Relaxed point defects in Ag5BiTe24V5CuCs12 (P1)

Each is one defect in a periodic cell, named by the atoms that it adds and removes. Nearby atoms may have rearranged, and its site needn't be the most stable one. Unless it was free, the lattice is the bulk crystal's, which may come from another functional.

One Ag vacancy (Ag9Bi2Cs24Cu2Te48V10, net moment 1 μB), relaxed in r2SCAN+rVV10:
95
Lattice="-12.5585 -0.0609 0.0046 -27.9088 -0.4849 -13.1142 2.9867 -22.6201 -0.0532" pbc="T T T"
V -34.188 -8.071 -13.107
V -27.915 -8.133 -13.097
Ag -34.056 -15.825 -12.977
V -30.915 -15.799 -13.003
V -37.175 -15.702 -13.029
Ag -27.745 -15.749 -12.976
Ag -37.348 -8.095 -13.025
Ag -31.047 -8.053 -13.044
Te -32.839 -6.465 -11.682
Te -23.22 -14.134 -11.572
Te -29.299 -9.611 -11.592
Te -26.643 -6.552 -11.607
Te -26.477 -22.043 -11.471
Te -32.274 -17.333 -11.519
Te -25.889 -17.138 -11.465
Te -29.567 -14.291 -11.5
Te -35.523 -9.541 -11.546
Cs -29.542 -3.911 -11.49
Te -33.071 -2.023 -11.549
Cs -23.044 -19.659 -11.385
Te -26.162 -1.626 -11.406
Cs -32.537 -11.851 -11.288
Cs -36.055 -4.498 -11.317
Cs -26.254 -11.833 -11.245
Cs -28.987 -19.151 -11.027
Te -31.287 -22.263 -10.884
Cs -28.087 -7.945 -8.361
Cs -15.844 -22.866 -8.307
Cs -24.991 -15.207 -8.264
Cs -18.893 -15.247 -8.304
Cs -21.744 -7.812 -8.322
Te -18.479 -5.552 -8.273
Cs -21.802 -22.742 -8.246
Te -22.068 -2.685 -8.154
Te -28.3 -2.578 -8.174
Te -24.876 -20.42 -8.099
Te -22.077 -17.548 -8.072
Te -18.56 -20.159 -8.031
Te -21.79 -12.876 -7.954
Te -25.037 -10.125 -7.955
Te -18.757 -10.111 -7.97
Te -24.798 -5.644 -7.974
Te -15.773 -17.185 -7.921
Te -15.49 -12.873 -7.933
Ag -20.28 -4.183 -6.688
V -17.101 -4.092 -6.742
V -23.459 -19 -6.552
Ag -14.017 -18.823 -6.587
V -23.429 -4.078 -6.555
Ag -13.989 -3.948 -6.617
V -17.161 -18.742 -6.494
Cu -23.406 -11.487 -6.476
V -20.264 -11.493 -6.5
Cu -17.131 -11.481 -6.483
V -13.988 -11.455 -6.493
Ag -20.341 -18.858 -6.362
Te -15.725 -5.577 -5.229
Te -18.497 -2.666 -5.232
Cs -12.676 -22.789 -5.128
Te -9.546 -20.471 -5.064
Te -15.783 -20.315 -5.089
Te -21.758 -10.072 -5.05
Te -12.24 -2.432 -5.132
Cs -18.722 -22.821 -5.006
Te -12.222 -17.459 -5
Te -18.765 -12.905 -5.048
Te -12.47 -12.831 -5.019
Te -15.504 -10.052 -5.048
Te -22.039 -5.457 -4.977
Te -18.547 -17.321 -4.937
Cs -18.772 -7.724 -4.808
Cs -15.457 -15.14 -4.653
Cs -9.273 -15.125 -4.721
Cs -12.435 -7.785 -4.746
Te -3.255 -22.707 -2.425
Cs -4.461 -4.067 -1.994
Te -7.761 -2.352 -1.981
Cs -4.654 -18.917 -1.792
Te -14.384 -1.388 -1.768
Te -7.507 -21.331 -1.727
Cs -10.877 -19.15 -1.706
Cs -14.081 -11.499 -1.71
Cs -7.761 -11.439 -1.731
Cs -11.168 -3.711 -1.703
Te -4.868 -9.076 -1.462
Te -13.91 -6.285 -1.547
Te -7.703 -6.196 -1.528
Te -1.58 -16.771 -1.385
Te -7.942 -16.724 -1.435
Te -10.714 -13.763 -1.383
Te -4.404 -13.838 -1.379
Te -11.119 -9.201 -1.405
Bi -0.714 -22.4 -0.293
Ag -12.445 -0.064 -0.234
Bi -8.618 -0.213 -0.025
